Relaxed structures: Fm-3m Ca(100) on Fm-3m Cu(100)

4 cells of Ca(100) on 9 of Cu(100), with [01-1] along [011]; the film is strained by −3.6% and −3.6% in the plane and +5.4% along its normal. The learned potential PET-MAD placed the film on the substrate, for up to three pairs of terminations. DFT then relaxed up to 6 Å on each side of the interface, with the rest of the substrate held and the rest of the film rigid, and the same atoms of each slab alone.

The interface (Ca20Cu63), relaxed in r2SCAN+rVV10:
83
Lattice="7.5718 0 0 0 7.5718 0 0 0 38.4" pbc="T T F"
Cu 0 2.523 6.953
Cu 2.524 2.523 6.953
Cu 5.048 2.523 6.953
Cu 0 5.047 6.953
Cu 2.524 5.047 6.953
Cu 5.048 5.047 6.953
Cu 0 7.57 6.953
Cu 2.524 7.57 6.953
Cu 5.048 7.57 6.953
Cu 1.261 1.261 8.671
Cu 3.785 1.261 8.671
Cu 6.309 1.261 8.671
Cu 1.261 3.784 8.671
Cu 3.785 3.784 8.671
Cu 6.309 3.784 8.671
Cu 1.261 6.308 8.671
Cu 3.785 6.308 8.671
Cu 6.309 6.308 8.671
Cu 0.001 0.001 10.449
Cu 2.525 0.001 10.449
Cu 5.048 0.001 10.449
Cu 0.001 2.525 10.449
Cu 2.525 2.525 10.449
Cu 5.048 2.525 10.449
Cu 0.001 5.049 10.449
Cu 2.525 5.049 10.449
Cu 5.048 5.049 10.449
Cu 1.262 1.262 12.203
Cu 3.786 1.262 12.203
Cu 6.31 1.262 12.203
Cu 1.262 3.786 12.203
Cu 3.786 3.786 12.203
Cu 6.31 3.786 12.203
Cu 1.262 6.31 12.203
Cu 3.786 6.31 12.203
Cu 6.31 6.31 12.203
Cu 0.02 0.023 13.999
Cu 2.504 0.023 13.999
Cu 5.048 0.019 13.99
Cu 0.02 2.508 14.003
Cu 2.503 2.509 14.003
Cu 5.047 2.51 13.991
Cu 0.018 5.043 13.991
Cu 2.507 5.043 13.991
Cu 5.048 5.043 13.988
Cu 3.758 3.756 15.726
Cu 6.336 3.754 15.725
Cu 3.756 6.333 15.701
Cu 6.34 6.333 15.7
Cu 3.766 1.27 15.804
Cu 6.327 1.269 15.804
Cu 1.262 3.769 15.821
Cu 1.263 6.328 15.797
Cu 1.261 1.272 15.889
Cu 5.05 5.056 17.308
Cu 5.048 7.509 17.448
Cu 5.044 2.571 17.505
Cu 2.583 5.061 17.488
Cu 7.514 5.057 17.481
Cu 2.566 7.539 17.613
Cu 7.531 7.535 17.613
Cu 2.558 2.565 17.672
Cu 7.53 2.56 17.671
Ca 5.026 4.827 19.942
Ca 1.263 1.117 19.975
Ca 5.05 1.083 19.963
Ca 1.244 4.861 19.964
Ca 3.151 2.978 23.015
Ca 6.928 2.977 23.015
Ca 3.151 6.756 23.009
Ca 6.928 6.755 23.009
Ca 1.254 1.082 25.973
Ca 5.039 1.082 25.973
Ca 1.254 4.867 25.973
Ca 5.039 4.867 25.973
Ca 3.143 2.973 28.863
Ca 6.929 2.973 28.863
Ca 3.143 6.759 28.863
Ca 6.929 6.759 28.863
Ca 1.249 1.076 31.672
Ca 5.035 1.076 31.672
Ca 1.249 4.862 31.672
Ca 5.035 4.862 31.672

The strained slab of Fm-3m Ca(100) alone (Ca20), relaxed in r2SCAN+rVV10:
20
Lattice="7.5718 0 0 0 7.5718 0 0 0 25.6" pbc="T T F"
Ca 1.256 1.09 7.203
Ca 5.042 1.09 7.203
Ca 1.256 4.875 7.203
Ca 5.042 4.875 7.203
Ca 3.149 2.983 9.965
Ca 6.935 2.983 9.965
Ca 3.149 6.769 9.965
Ca 6.935 6.769 9.965
Ca 1.257 1.091 12.794
Ca 5.043 1.091 12.794
Ca 1.257 4.877 12.794
Ca 5.043 4.877 12.794
Ca 3.146 2.982 15.685
Ca 6.932 2.982 15.685
Ca 3.146 6.768 15.685
Ca 6.932 6.768 15.685
Ca 1.253 1.086 18.494
Ca 5.039 1.086 18.494
Ca 1.253 4.872 18.494
Ca 5.039 4.872 18.494
